Relaxed surfaces of CoPt3Si8 (Pm-3m)

Miller indices refer to the conventional cell with roughly a = 5.5 Å. A slab's termination, or an adsorbate's site, needn't be the most stable one. Unless it was free, the lattice is the bulk crystal's, which may come from another functional.

A (111) slab (4 Co, 12 Pt and 32 Si atoms), relaxed in r2SCAN:
48
Lattice="7.9883 0 0 3.9941 6.9181 0 0 0 25.8566" pbc="T T F"
Si 0 0 7.312
Si 6.111 3.528 7.345
Si 9.865 3.528 7.345
Si 7.988 6.78 7.345
Pt 2.006 1.158 8.026
Pt 5.982 1.158 8.026
Pt 3.994 4.602 8.026
Co 7.988 4.612 8.086
Si 7.988 2.415 8.788
Si 6.085 5.711 8.788
Si 9.891 5.711 8.788
Si 3.994 2.306 8.943
Si 7.988 4.612 10.35
Si 2.095 1.209 10.484
Si 5.894 1.209 10.484
Si 3.994 4.499 10.484
Co 3.994 2.306 11.272
Pt 7.988 2.295 11.277
Pt 5.982 5.771 11.277
Pt 9.995 5.771 11.277
Si 3.994 0.105 12.083
Si 2.088 3.407 12.083
Si 5.901 3.407 12.083
Si 0 0 12.259
Si 3.994 2.306 13.598
Si 7.988 2.201 13.774
Si 5.901 5.817 13.774
Si 10.076 5.817 13.774
Co 0 0 14.585
Pt 3.994 0.011 14.58
Pt 2.007 3.453 14.58
Pt 5.982 3.453 14.58
Si 1.9 1.097 15.373
Si 6.089 1.097 15.373
Si 3.994 4.725 15.373
Si 7.988 4.612 15.506
Si 0 0 16.913
Si 6.085 3.513 17.069
Si 9.891 3.513 17.069
Si 7.988 6.809 17.069
Pt 1.988 1.148 17.831
Pt 6 1.148 17.831
Pt 3.994 4.622 17.831
Co 7.988 4.612 17.771
Si 3.994 2.306 18.545
Si 7.988 2.444 18.511
Si 6.111 5.696 18.511
Si 9.865 5.696 18.511

A (111) slab with Si2 beyond the crystal's formula (8 Co, 24 Pt and 66 Si atoms), relaxed in r2SCAN:
98
Lattice="7.9883 0 0 0 13.8361 0 0 0 28.6731" pbc="T T F"
Si 0 13.828 7.275
Si 1.785 1.023 8.601
Si 6.203 1.023 8.601
Si 0 11.772 8.603
Si 0 4.582 8.657
Si 3.994 4.733 8.716
Si 2.114 8.016 8.724
Si 5.874 8.016 8.724
Si 3.994 11.562 8.665
Pt 3.994 0.027 9.401
Pt 1.993 3.425 9.415
Pt 5.995 3.425 9.415
Pt 0 6.902 9.405
Pt 1.989 10.406 9.39
Pt 5.999 10.406 9.39
Co 3.994 6.923 9.466
Co 0 13.83 9.731
Si 0 2.174 10.236
Si 2.099 5.8 10.158
Si 5.89 5.8 10.158
Si 3.994 9.134 10.16
Si 1.904 12.762 10.233
Si 6.084 12.762 10.233
Si 0 9.232 10.301
Si 3.994 2.299 10.367
Si 3.994 6.925 11.72
Si 1.898 10.334 11.85
Si 6.091 10.334 11.85
Si 3.994 0.113 11.876
Si 2.098 3.389 11.878
Si 5.89 3.389 11.878
Si 0 7.048 11.854
Si 0 13.827 11.906
Co 0 9.243 12.632
Pt 0 2.339 12.738
Co 3.994 2.301 12.696
Pt 1.991 5.772 12.654
Pt 5.997 5.772 12.654
Pt 3.994 9.239 12.659
Pt 2.032 12.661 12.748
Pt 5.956 12.661 12.748
Si 1.892 8.144 13.437
Si 6.096 8.144 13.437
Si 2.097 1.208 13.51
Si 5.891 1.208 13.51
Si 3.994 4.501 13.456
Si 0 11.42 13.493
Si 0 4.632 13.66
Si 3.994 11.511 13.719
Si 3.994 2.286 15.013
Si 0 9.243 14.955
Si 0 2.417 15.217
Si 1.897 5.71 15.163
Si 6.091 5.71 15.163
Si 3.994 9.334 15.18
Si 2.102 12.61 15.236
Si 5.886 12.61 15.236
Pt 3.994 4.579 15.935
Pt 1.962 8.093 15.925
Pt 6.027 8.093 15.925
Pt 2.003 1.146 16.019
Pt 5.985 1.146 16.019
Co 0 4.617 15.977
Pt 0 11.516 16.014
Co 3.994 11.511 16.041
Si 1.896 3.529 16.795
Si 6.092 3.529 16.795
Si 0 6.805 16.797
Si 3.994 6.927 16.768
Si 2.096 10.42 16.823
Si 5.892 10.42 16.823
Si 3.994 13.706 16.819
Si 0 13.829 16.953
Si 0 4.619 18.306
Si 3.994 4.744 18.437
Si 2.09 7.992 18.44
Si 5.898 7.992 18.44
Si 3.994 11.522 18.372
Si 1.896 1.118 18.515
Si 6.093 1.118 18.515
Si 0 11.621 18.513
Co 3.994 6.924 18.942
Co 0 13.832 19.207
Pt 3.994 0.016 19.268
Pt 2.001 3.493 19.259
Pt 5.988 3.493 19.259
Pt 0 6.892 19.272
Pt 2.005 10.348 19.283
Pt 5.983 10.348 19.283
Si 1.88 12.738 19.949
Si 6.108 12.738 19.949
Si 0 2.185 19.957
Si 3.994 2.336 20.016
Si 0 9.192 20.008
Si 2.209 5.895 20.072
Si 5.78 5.895 20.072
Si 3.994 8.982 20.07
Si 3.994 6.926 21.398

A (111) slab with CoPt3Si6 beyond the crystal's formula (8 Co, 24 Pt and 62 Si atoms), relaxed in r2SCAN:
94
Lattice="7.9883 0 0 0 13.8361 0 0 0 25.8566" pbc="T T F"
Si 0 0.005 7.309
Si 3.994 0.133 7.323
Si 2.138 3.388 7.343
Si 5.851 3.388 7.343
Si 0 7.065 7.331
Si 1.887 10.287 7.315
Si 6.101 10.287 7.315
Pt 2.015 12.671 8.018
Pt 5.974 12.671 8.018
Pt 0 2.331 8.052
Co 3.994 2.268 8.093
Pt 1.94 5.723 8.142
Pt 6.049 5.723 8.142
Co 0 9.25 8.072
Pt 3.994 9.266 8.115
Si 3.994 4.508 8.737
Si 1.901 8.124 8.726
Si 6.087 8.124 8.726
Si 2.092 1.196 8.785
Si 5.896 1.196 8.785
Si 0 11.409 8.76
Si 3.994 11.526 8.94
Si 0 4.6 8.979
Si 3.994 2.311 10.335
Si 0 9.217 10.303
Si 0 2.404 10.497
Si 1.913 5.706 10.534
Si 6.075 5.706 10.534
Si 3.994 9.321 10.512
Si 2.093 12.634 10.466
Si 5.896 12.634 10.466
Pt 1.989 1.147 11.291
Pt 6 1.147 11.291
Co 0 4.604 11.286
Pt 3.994 4.618 11.307
Pt 2.001 8.062 11.283
Pt 5.987 8.062 11.283
Pt 0 11.548 11.256
Co 3.994 11.53 11.26
Si 1.898 3.506 12.085
Si 6.091 3.506 12.085
Si 0 6.799 12.065
Si 2.087 10.44 12.066
Si 5.901 10.44 12.066
Si 3.994 13.725 12.094
Si 3.994 6.926 12.244
Si 0 13.829 12.271
Si 0 4.604 13.613
Si 3.994 11.537 13.585
Si 1.907 1.091 13.791
Si 6.082 1.091 13.791
Si 3.994 4.731 13.791
Si 2.097 8.024 13.772
Si 5.892 8.024 13.772
Si 0 11.641 13.763
Pt 0 6.912 14.55
Co 0 0 14.597
Pt 1.993 3.468 14.574
Pt 5.995 3.468 14.574
Co 3.994 6.926 14.57
Pt 2.006 10.383 14.566
Pt 5.983 10.383 14.566
Pt 3.994 13.818 14.601
Si 0 2.209 15.345
Si 2.081 5.824 15.322
Si 5.907 5.824 15.322
Si 3.994 9.126 15.36
Si 1.901 12.732 15.39
Si 6.087 12.732 15.39
Si 0 9.219 15.522
Si 3.994 2.313 15.554
Si 0 0.004 16.917
Si 3.994 6.93 16.878
Si 3.994 0.121 17.096
Si 2.093 3.406 17.131
Si 5.895 3.406 17.131
Si 0 7.022 17.119
Si 1.902 10.334 17.072
Si 6.086 10.334 17.072
Pt 0 2.264 17.741
Pt 2.054 5.807 17.715
Pt 5.934 5.807 17.715
Co 3.994 2.28 17.785
Pt 3.994 9.2 17.805
Co 0 9.262 17.763
Pt 1.98 12.695 17.839
Pt 6.009 12.695 17.839
Si 2.107 1.243 18.542
Si 5.881 1.243 18.542
Si 3.994 4.465 18.526
Si 1.857 8.142 18.513
Si 6.132 8.142 18.513
Si 0 11.397 18.533
Si 3.994 11.525 18.547

A (111) slab (8 Co, 24 Pt and 64 Si atoms), relaxed in r2SCAN:
96
Lattice="7.9883 0 0 0 13.8361 0 0 0 28.6731" pbc="T T F"
Si 0 0.032 7.324
Si 0 11.745 8.614
Si 1.788 1.025 8.654
Si 6.2 1.025 8.654
Si 3.994 4.728 8.745
Si 2.107 7.973 8.731
Si 5.881 7.973 8.731
Si 3.994 11.557 8.665
Pt 3.994 0.013 9.428
Pt 1.982 10.383 9.384
Pt 6.007 10.383 9.384
Pt 2.026 3.373 9.521
Pt 5.963 3.373 9.521
Pt 0 6.934 9.538
Co 3.994 6.917 9.495
Co 0 13.77 9.741
Si 2.087 5.781 10.13
Si 5.902 5.781 10.13
Si 3.994 9.104 10.141
Si 0 2.152 10.192
Si 1.908 12.722 10.242
Si 6.08 12.722 10.242
Si 0 9.223 10.311
Si 3.994 2.279 10.353
Si 3.994 6.907 11.72
Si 1.9 10.335 11.843
Si 6.088 10.335 11.843
Si 3.994 0.095 11.886
Si 2.073 3.4 11.928
Si 5.915 3.4 11.928
Si 0 7.032 11.921
Si 0 13.822 11.909
Co 0 9.245 12.63
Pt 3.994 9.24 12.639
Co 3.994 2.3 12.659
Pt 1.994 5.756 12.694
Pt 5.994 5.756 12.694
Pt 0 2.33 12.761
Pt 2.032 12.65 12.764
Pt 5.956 12.65 12.764
Si 3.994 4.482 13.435
Si 1.897 8.147 13.424
Si 6.091 8.147 13.424
Si 2.11 1.197 13.481
Si 5.878 1.197 13.481
Si 0 11.414 13.503
Si 0 4.629 13.674
Si 3.994 11.497 13.719
Si 3.994 2.289 15
Si 0 9.258 14.954
Si 0 2.436 15.238
Si 1.884 5.721 15.192
Si 6.104 5.721 15.192
Si 3.994 9.34 15.17
Si 2.097 12.607 15.249
Si 5.891 12.607 15.249
Pt 3.994 4.588 15.913
Pt 1.962 8.104 15.909
Pt 6.026 8.104 15.909
Pt 2 1.162 15.98
Pt 5.988 1.162 15.98
Co 0 4.618 16.014
Pt 0 11.514 16.035
Co 3.994 11.509 16.044
Si 1.921 3.518 16.745
Si 6.068 3.518 16.745
Si 0 6.823 16.787
Si 3.994 6.932 16.764
Si 2.094 10.419 16.831
Si 5.895 10.419 16.831
Si 3.994 13.723 16.752
Si 0 0.011 16.953
Si 0 4.639 18.32
Si 2.086 8.032 18.431
Si 5.902 8.032 18.431
Si 3.994 11.531 18.362
Si 1.908 1.137 18.543
Si 6.081 1.137 18.543
Si 3.994 4.766 18.481
Si 0 11.65 18.533
Co 3.994 6.984 18.932
Pt 3.994 13.82 19.135
Co 0 0.001 19.178
Pt 1.969 3.545 19.152
Pt 6.02 3.545 19.152
Pt 0 6.905 19.245
Pt 2.012 10.371 19.289
Pt 5.976 10.371 19.289
Si 0 2.19 19.928
Si 1.887 12.781 19.942
Si 6.102 12.781 19.942
Si 2.206 5.893 20.019
Si 5.782 5.893 20.019
Si 0 9.197 20.009
Si 3.994 9.009 20.059
Si 3.994 6.887 21.349

A (111) slab with Si2 beyond the crystal's formula (3 Co, 9 Pt and 26 Si atoms), relaxed in r2SCAN:
38
Lattice="7.9883 0 0 3.9941 6.9181 0 0 0 25.4119" pbc="T T F"
Si 0 0 7.225
Si 7.988 2.081 8.589
Si 5.796 5.878 8.589
Si 10.18 5.878 8.589
Si 3.994 2.306 8.672
Pt 3.994 0.001 9.404
Pt 1.998 3.459 9.404
Pt 5.991 3.459 9.404
Co 0 0 9.642
Si 1.882 1.086 10.199
Si 6.107 1.086 10.199
Si 3.994 4.745 10.199
Si 7.988 4.612 10.363
Si 0 0 11.823
Si 6.101 3.523 11.885
Si 9.875 3.523 11.885
Si 7.988 6.791 11.885
Pt 1.997 1.153 12.706
Pt 5.991 1.153 12.706
Pt 3.994 4.612 12.706
Co 7.988 4.612 12.706
Si 7.988 2.433 13.527
Si 6.101 5.702 13.527
Si 9.875 5.702 13.527
Si 3.994 2.306 13.588
Si 7.988 4.612 15.049
Si 2.113 1.22 15.213
Si 5.876 1.22 15.213
Si 3.994 4.479 15.213
Co 3.994 2.306 15.77
Pt 7.988 2.305 16.008
Pt 5.991 5.765 16.008
Pt 9.986 5.765 16.008
Si 0 0 16.74
Si 3.994 0.225 16.823
Si 2.192 3.347 16.823
Si 5.796 3.347 16.823
Si 3.994 2.306 18.187

A (111) slab with CoPt3Si6 beyond the crystal's formula (4 Co, 12 Pt and 30 Si atoms), relaxed in r2SCAN:
46
Lattice="7.9883 0 0 3.9941 6.9181 0 0 0 25.5601" pbc="T T F"
Si 2.123 1.226 7.192
Si 5.865 1.226 7.192
Si 3.994 4.467 7.192
Co 3.994 2.306 7.932
Pt 7.988 2.228 7.997
Pt 5.923 5.804 7.997
Pt 10.053 5.804 7.997
Si 3.994 0.1 8.567
Si 2.084 3.409 8.567
Si 5.904 3.409 8.567
Si 0 0 8.83
Si 3.994 2.306 10.147
Si 7.988 2.218 10.385
Si 5.915 5.809 10.385
Si 10.061 5.809 10.385
Co 0 0 11.124
Pt 5.997 3.462 11.148
Pt 9.979 3.462 11.148
Pt 7.988 6.911 11.148
Si 1.899 1.096 11.919
Si 6.09 1.096 11.919
Si 3.994 4.726 11.919
Si 7.988 4.612 12.103
Si 0 0 13.457
Si 6.09 3.516 13.641
Si 9.887 3.516 13.641
Si 7.988 6.804 13.641
Pt 1.991 1.15 14.412
Pt 5.997 1.15 14.412
Pt 3.994 4.619 14.412
Co 7.988 4.612 14.436
Si 7.988 2.394 15.175
Si 6.067 5.721 15.175
Si 9.91 5.721 15.175
Si 3.994 2.306 15.413
Si 7.988 4.612 16.73
Si 2.084 1.203 16.993
Si 5.904 1.203 16.993
Si 3.994 4.512 16.993
Co 3.994 2.306 17.628
Pt 7.988 2.384 17.563
Pt 6.059 5.726 17.563
Pt 9.917 5.726 17.563
Si 3.994 0.145 18.368
Si 2.123 3.386 18.368
Si 5.865 3.386 18.368
